Relaxed structures from a DFT study of CH3C(CH2)CH2 adsorbed on Ru(10-15)

They can include metastable forms and reference structures, such as a clean host or a free molecule. Learned potentials proposed many of the starting structures, and made any amorphous part.

A slab (C4H7Ru80), relaxed in rev-vdW-DF2 with the first 40 atoms held:
91
Lattice="12.5651 0 0 -1.1695 10.7792 0 0 0 25" pbc="T T F"
Ru 6.883 0.747 6
Ru 6.591 3.442 6
Ru 6.299 6.136 6
Ru 6.006 8.831 6
Ru 0.308 0.034 6.134
Ru 0.016 2.728 6.134
Ru -0.276 5.423 6.134
Ru -0.569 8.118 6.134
Ru 4.544 1.856 6.803
Ru 4.252 4.551 6.803
Ru 3.96 7.246 6.803
Ru 3.667 9.941 6.803
Ru 10.535 1.143 6.937
Ru 10.242 3.838 6.937
Ru 9.95 6.533 6.937
Ru 9.657 9.227 6.937
Ru 2.498 0.271 7.607
Ru 2.205 2.966 7.607
Ru 1.913 5.661 7.607
Ru 1.621 8.355 7.607
Ru 8.196 2.252 7.741
Ru 7.903 4.947 7.741
Ru 7.611 7.642 7.741
Ru 7.318 10.337 7.741
Ru 0.159 1.381 8.411
Ru -0.134 4.075 8.411
Ru -0.426 6.77 8.411
Ru -0.718 9.465 8.411
Ru 6.149 0.667 8.544
Ru 5.857 3.362 8.544
Ru 5.564 6.057 8.544
Ru 5.272 8.752 8.544
Ru 10.385 2.49 9.214
Ru 10.092 5.185 9.214
Ru 9.8 7.88 9.214
Ru 9.508 10.574 9.214
Ru 3.81 1.777 9.348
Ru 3.518 4.471 9.348
Ru 3.225 7.166 9.348
Ru 2.933 9.861 9.348
Ru 8.345 0.905 10.014
Ru 8.052 3.601 10.015
Ru 7.762 6.297 10.011
Ru 7.47 8.989 10.012
Ru 1.761 0.19 10.108
Ru 1.468 2.887 10.107
Ru 1.183 5.582 10.112
Ru 0.891 8.275 10.112
Ru 5.997 2.015 10.779
Ru 5.707 4.708 10.794
Ru 5.416 7.405 10.791
Ru 5.121 10.101 10.794
Ru 11.971 1.297 10.932
Ru 11.676 3.995 10.932
Ru 11.386 6.69 10.934
Ru 11.092 9.383 10.934
Ru 3.92 0.419 11.618
Ru 3.626 3.128 11.617
Ru 9.621 2.408 11.744
Ru 9.332 5.103 11.746
Ru 3.349 5.811 11.657
Ru 9.05 7.798 11.741
Ru 3.055 8.517 11.658
Ru 8.749 10.492 11.745
Ru 1.584 1.534 12.313
Ru 1.281 4.228 12.324
Ru 0.997 6.923 12.326
Ru 0.702 9.618 12.323
Ru 7.579 0.819 12.458
Ru 7.286 3.522 12.458
Ru 6.96 6.203 12.471
Ru 6.666 8.91 12.471
Ru 11.888 2.651 13.077
Ru 11.596 5.349 13.077
Ru 11.307 8.044 13.078
Ru 11.015 10.741 13.079
Ru 4.737 7.331 13.221
Ru 5.283 1.938 13.29
Ru 5.019 4.661 13.261
Ru 4.44 10.002 13.261
C 5.179 0.686 15.134
C 4.913 3.144 15.131
H 4.117 0.538 15.354
C 5.767 1.994 15.357
H 3.843 3.062 15.352
H 5.352 4.12 15.443
H 4.648 10.607 15.445
H 7.82 1.32 15.497
H 7.627 3.092 15.496
C 7.181 2.148 15.844
H 7.194 2.149 16.949

A slab (C4H7Ru80), relaxed in rev-vdW-DF2 with the first 40 atoms held:
91
Lattice="12.5651 0 0 -1.1695 10.7792 0 0 0 25" pbc="T T F"
Ru 6.883 0.747 6
Ru 6.591 3.442 6
Ru 6.299 6.136 6
Ru 6.006 8.831 6
Ru 0.308 0.034 6.134
Ru 0.016 2.728 6.134
Ru -0.276 5.423 6.134
Ru -0.569 8.118 6.134
Ru 4.544 1.856 6.803
Ru 4.252 4.551 6.803
Ru 3.96 7.246 6.803
Ru 3.667 9.941 6.803
Ru 10.535 1.143 6.937
Ru 10.242 3.838 6.937
Ru 9.95 6.533 6.937
Ru 9.657 9.227 6.937
Ru 2.498 0.271 7.607
Ru 2.205 2.966 7.607
Ru 1.913 5.661 7.607
Ru 1.621 8.355 7.607
Ru 8.196 2.252 7.741
Ru 7.903 4.947 7.741
Ru 7.611 7.642 7.741
Ru 7.318 10.337 7.741
Ru 0.159 1.381 8.411
Ru -0.134 4.075 8.411
Ru -0.426 6.77 8.411
Ru -0.718 9.465 8.411
Ru 6.149 0.667 8.544
Ru 5.857 3.362 8.544
Ru 5.564 6.057 8.544
Ru 5.272 8.752 8.544
Ru 10.385 2.49 9.214
Ru 10.092 5.185 9.214
Ru 9.8 7.88 9.214
Ru 9.508 10.574 9.214
Ru 3.81 1.777 9.348
Ru 3.518 4.471 9.348
Ru 3.225 7.166 9.348
Ru 2.933 9.861 9.348
Ru 8.349 0.908 10.01
Ru 8.056 3.599 10.011
Ru 7.763 6.294 10.009
Ru 7.47 8.992 10.01
Ru 1.767 0.19 10.118
Ru 1.474 2.886 10.12
Ru 1.183 5.582 10.118
Ru 0.884 8.275 10.113
Ru 6.003 2.017 10.795
Ru 5.71 4.71 10.796
Ru 5.418 7.404 10.795
Ru 5.125 10.1 10.794
Ru 11.965 1.302 10.949
Ru 11.673 3.99 10.949
Ru 11.388 6.677 10.938
Ru 11.093 9.396 10.938
Ru 3.924 0.428 11.646
Ru 3.635 3.121 11.643
Ru 3.341 5.813 11.647
Ru 3.05 8.51 11.649
Ru 9.626 2.408 11.739
Ru 9.331 5.105 11.73
Ru 9.033 7.796 11.712
Ru 8.747 10.49 11.729
Ru 1.57 1.528 12.33
Ru 1.277 4.231 12.33
Ru 1.02 6.921 12.311
Ru 0.727 9.626 12.311
Ru 7.548 0.819 12.472
Ru 7.256 3.516 12.473
Ru 6.961 6.21 12.472
Ru 6.669 8.905 12.472
Ru 11.902 2.655 13.086
Ru 11.609 5.357 13.122
Ru 11.306 8.044 13.139
Ru 11.026 10.732 13.123
Ru 5.319 1.94 13.23
Ru 5.028 4.636 13.231
Ru 4.737 7.332 13.23
Ru 4.443 10.027 13.23
C 11.058 6.771 15.001
C 10.789 9.233 15.001
H 9.984 6.636 15.166
C 11.636 8.08 15.24
H 9.711 9.133 15.165
H 11.675 5.918 15.36
H 11.207 10.2 15.359
H 1.114 7.405 15.476
H 0.923 9.177 15.47
C 0.462 8.232 15.795
H 0.421 8.232 16.899

A slab (C4H7Ru80), relaxed in rev-vdW-DF2 with the first 40 atoms held:
91
Lattice="12.5651 0 0 -1.1695 10.7792 0 0 0 25" pbc="T T F"
Ru 6.883 0.747 6
Ru 6.591 3.442 6
Ru 6.299 6.136 6
Ru 6.006 8.831 6
Ru 0.308 0.034 6.134
Ru 0.016 2.728 6.134
Ru -0.276 5.423 6.134
Ru -0.569 8.118 6.134
Ru 4.544 1.856 6.803
Ru 4.252 4.551 6.803
Ru 3.96 7.246 6.803
Ru 3.667 9.941 6.803
Ru 10.535 1.143 6.937
Ru 10.242 3.838 6.937
Ru 9.95 6.533 6.937
Ru 9.657 9.227 6.937
Ru 2.498 0.271 7.607
Ru 2.205 2.966 7.607
Ru 1.913 5.661 7.607
Ru 1.621 8.355 7.607
Ru 8.196 2.252 7.741
Ru 7.903 4.947 7.741
Ru 7.611 7.642 7.741
Ru 7.318 10.337 7.741
Ru 0.159 1.381 8.411
Ru -0.134 4.075 8.411
Ru -0.426 6.77 8.411
Ru -0.718 9.465 8.411
Ru 6.149 0.667 8.544
Ru 5.857 3.362 8.544
Ru 5.564 6.057 8.544
Ru 5.272 8.752 8.544
Ru 10.385 2.49 9.214
Ru 10.092 5.185 9.214
Ru 9.8 7.88 9.214
Ru 9.508 10.574 9.214
Ru 3.81 1.777 9.348
Ru 3.518 4.471 9.348
Ru 3.225 7.166 9.348
Ru 2.933 9.861 9.348
Ru 8.347 0.905 10.007
Ru 8.056 3.603 10.008
Ru 7.765 6.296 10.011
Ru 7.471 8.989 10.008
Ru 1.765 0.189 10.111
Ru 1.473 2.888 10.111
Ru 1.183 5.577 10.118
Ru 0.89 8.28 10.118
Ru 6.003 2.015 10.793
Ru 5.709 4.709 10.793
Ru 5.416 7.406 10.794
Ru 5.126 10.101 10.795
Ru 11.978 1.3 10.944
Ru 11.681 3.993 10.947
Ru 11.384 6.688 10.938
Ru 11.096 9.385 10.948
Ru 3.93 0.422 11.643
Ru 3.637 3.125 11.645
Ru 3.342 5.817 11.646
Ru 3.05 8.51 11.647
Ru 9.643 2.41 11.714
Ru 9.338 5.099 11.74
Ru 9.045 7.801 11.741
Ru 8.766 10.493 11.715
Ru 1.591 1.535 12.313
Ru 1.289 4.223 12.332
Ru 0.995 6.923 12.324
Ru 0.703 9.624 12.332
Ru 7.548 0.82 12.47
Ru 7.256 3.517 12.469
Ru 6.965 6.21 12.47
Ru 6.672 8.904 12.469
Ru 11.928 2.664 13.139
Ru 11.591 5.366 13.09
Ru 11.302 8.024 13.089
Ru 11.055 10.736 13.139
Ru 5.327 1.942 13.227
Ru 5.032 4.636 13.23
Ru 4.739 7.331 13.231
Ru 4.451 10.026 13.231
H 10.015 2.329 14.986
H 9.126 10.643 14.996
C 11.097 2.473 15.091
C 10.214 10.749 15.095
C 11.91 1.298 15.285
H 11.376 3.359 15.675
H 10.687 9.95 15.68
H 1.36 0.637 15.779
H 1.15 2.407 15.789
C 0.661 1.45 16.016
H 0.46 1.42 17.103

A slab (C4H7Ru80), relaxed in rev-vdW-DF2 with the first 40 atoms held:
91
Lattice="12.5651 0 0 -1.1695 10.7792 0 0 0 25" pbc="T T F"
Ru 6.883 0.747 6
Ru 6.591 3.442 6
Ru 6.299 6.136 6
Ru 6.006 8.831 6
Ru 0.308 0.034 6.134
Ru 0.016 2.728 6.134
Ru -0.276 5.423 6.134
Ru -0.569 8.118 6.134
Ru 4.544 1.856 6.803
Ru 4.252 4.551 6.803
Ru 3.96 7.246 6.803
Ru 3.667 9.941 6.803
Ru 10.535 1.143 6.937
Ru 10.242 3.838 6.937
Ru 9.95 6.533 6.937
Ru 9.657 9.227 6.937
Ru 2.498 0.271 7.607
Ru 2.205 2.966 7.607
Ru 1.913 5.661 7.607
Ru 1.621 8.355 7.607
Ru 8.196 2.252 7.741
Ru 7.903 4.947 7.741
Ru 7.611 7.642 7.741
Ru 7.318 10.337 7.741
Ru 0.159 1.381 8.411
Ru -0.134 4.075 8.411
Ru -0.426 6.77 8.411
Ru -0.718 9.465 8.411
Ru 6.149 0.667 8.544
Ru 5.857 3.362 8.544
Ru 5.564 6.057 8.544
Ru 5.272 8.752 8.544
Ru 10.385 2.49 9.214
Ru 10.092 5.185 9.214
Ru 9.8 7.88 9.214
Ru 9.508 10.574 9.214
Ru 3.81 1.777 9.348
Ru 3.518 4.471 9.348
Ru 3.225 7.166 9.348
Ru 2.933 9.861 9.348
Ru 8.348 0.908 10.008
Ru 8.057 3.602 10.01
Ru 7.765 6.295 10.009
Ru 7.472 8.988 10.008
Ru 1.761 0.19 10.114
Ru 1.474 2.886 10.118
Ru 1.181 5.58 10.118
Ru 0.889 8.275 10.118
Ru 6.003 2.015 10.794
Ru 5.71 4.711 10.793
Ru 5.418 7.405 10.795
Ru 5.125 10.099 10.793
Ru 11.97 1.312 10.941
Ru 11.674 3.997 10.942
Ru 11.382 6.686 10.942
Ru 11.095 9.372 10.941
Ru 3.926 0.425 11.65
Ru 3.633 3.125 11.644
Ru 3.339 5.816 11.646
Ru 3.05 8.507 11.645
Ru 9.629 2.408 11.729
Ru 9.334 5.103 11.739
Ru 9.044 7.798 11.73
Ru 8.749 10.492 11.718
Ru 1.604 1.537 12.316
Ru 1.28 4.224 12.327
Ru 0.986 6.925 12.327
Ru 0.728 9.619 12.317
Ru 7.548 0.823 12.469
Ru 7.254 3.514 12.471
Ru 6.962 6.21 12.472
Ru 6.671 8.903 12.469
Ru 11.905 2.645 13.122
Ru 11.597 5.349 13.082
Ru 11.316 8.055 13.121
Ru 11.015 10.739 13.149
Ru 5.32 1.941 13.229
Ru 5.027 4.636 13.23
Ru 4.736 7.331 13.23
Ru 4.446 10.026 13.228
H 8.418 9.6 15.037
H 9.422 0.595 15.05
C 12.089 1.198 15.065
C 11.154 9.5 15.065
C 10.298 10.668 15.146
H 11.416 2.046 15.316
H 10.651 8.541 15.313
H 0.537 1.319 15.459
H -0.395 9.571 15.463
C 8.833 10.53 15.453
H 8.697 10.511 16.549

A slab (C4H7Ru80), relaxed in rev-vdW-DF2 with the first 40 atoms held:
91
Lattice="12.5651 0 0 -1.1695 10.7792 0 0 0 25" pbc="T T F"
Ru 6.883 0.747 6
Ru 6.591 3.442 6
Ru 6.299 6.136 6
Ru 6.006 8.831 6
Ru 0.308 0.034 6.134
Ru 0.016 2.728 6.134
Ru -0.276 5.423 6.134
Ru -0.569 8.118 6.134
Ru 4.544 1.856 6.803
Ru 4.252 4.551 6.803
Ru 3.96 7.246 6.803
Ru 3.667 9.941 6.803
Ru 10.535 1.143 6.937
Ru 10.242 3.838 6.937
Ru 9.95 6.533 6.937
Ru 9.657 9.227 6.937
Ru 2.498 0.271 7.607
Ru 2.205 2.966 7.607
Ru 1.913 5.661 7.607
Ru 1.621 8.355 7.607
Ru 8.196 2.252 7.741
Ru 7.903 4.947 7.741
Ru 7.611 7.642 7.741
Ru 7.318 10.337 7.741
Ru 0.159 1.381 8.411
Ru -0.134 4.075 8.411
Ru -0.426 6.77 8.411
Ru -0.718 9.465 8.411
Ru 6.149 0.667 8.544
Ru 5.857 3.362 8.544
Ru 5.564 6.057 8.544
Ru 5.272 8.752 8.544
Ru 10.385 2.49 9.214
Ru 10.092 5.185 9.214
Ru 9.8 7.88 9.214
Ru 9.508 10.574 9.214
Ru 3.81 1.777 9.348
Ru 3.518 4.471 9.348
Ru 3.225 7.166 9.348
Ru 2.933 9.861 9.348
Ru 8.35 0.906 10.01
Ru 8.056 3.599 10.008
Ru 7.762 6.296 10.009
Ru 7.471 8.992 10.009
Ru 1.766 0.19 10.115
Ru 1.474 2.886 10.115
Ru 1.18 5.581 10.114
Ru 0.888 8.274 10.115
Ru 6.003 2.017 10.794
Ru 5.711 4.711 10.796
Ru 5.418 7.404 10.795
Ru 5.125 10.098 10.794
Ru 11.967 1.299 10.943
Ru 11.679 3.994 10.947
Ru 11.386 6.689 10.904
Ru 11.094 9.383 10.947
Ru 3.925 0.426 11.646
Ru 3.632 3.121 11.647
Ru 3.339 5.817 11.648
Ru 3.045 8.508 11.649
Ru 9.63 2.412 11.744
Ru 9.352 5.109 11.716
Ru 9.061 7.796 11.716
Ru 8.754 10.489 11.742
Ru 1.58 1.533 12.321
Ru 1.299 4.225 12.321
Ru 0.985 6.923 12.316
Ru 0.711 9.622 12.322
Ru 7.55 0.821 12.471
Ru 7.257 3.513 12.471
Ru 6.962 6.21 12.471
Ru 6.671 8.907 12.47
Ru 11.895 2.64 13.091
Ru 11.598 5.353 13.135
Ru 11.31 8.036 13.136
Ru 11.015 10.754 13.093
Ru 5.322 1.942 13.229
Ru 5.032 4.636 13.231
Ru 4.739 7.332 13.229
Ru 4.444 10.024 13.23
H 8.961 5.408 15.03
H 8.706 7.17 14.973
C 10.787 6.58 15.228
C 11.646 5.428 15.281
C 11.291 7.929 15.274
C 9.307 6.371 15.432
H 0.122 5.581 15.587
H -0.241 8.07 15.615
H 11.194 4.509 15.675
H 10.592 8.686 15.653
H 9.107 6.378 16.52
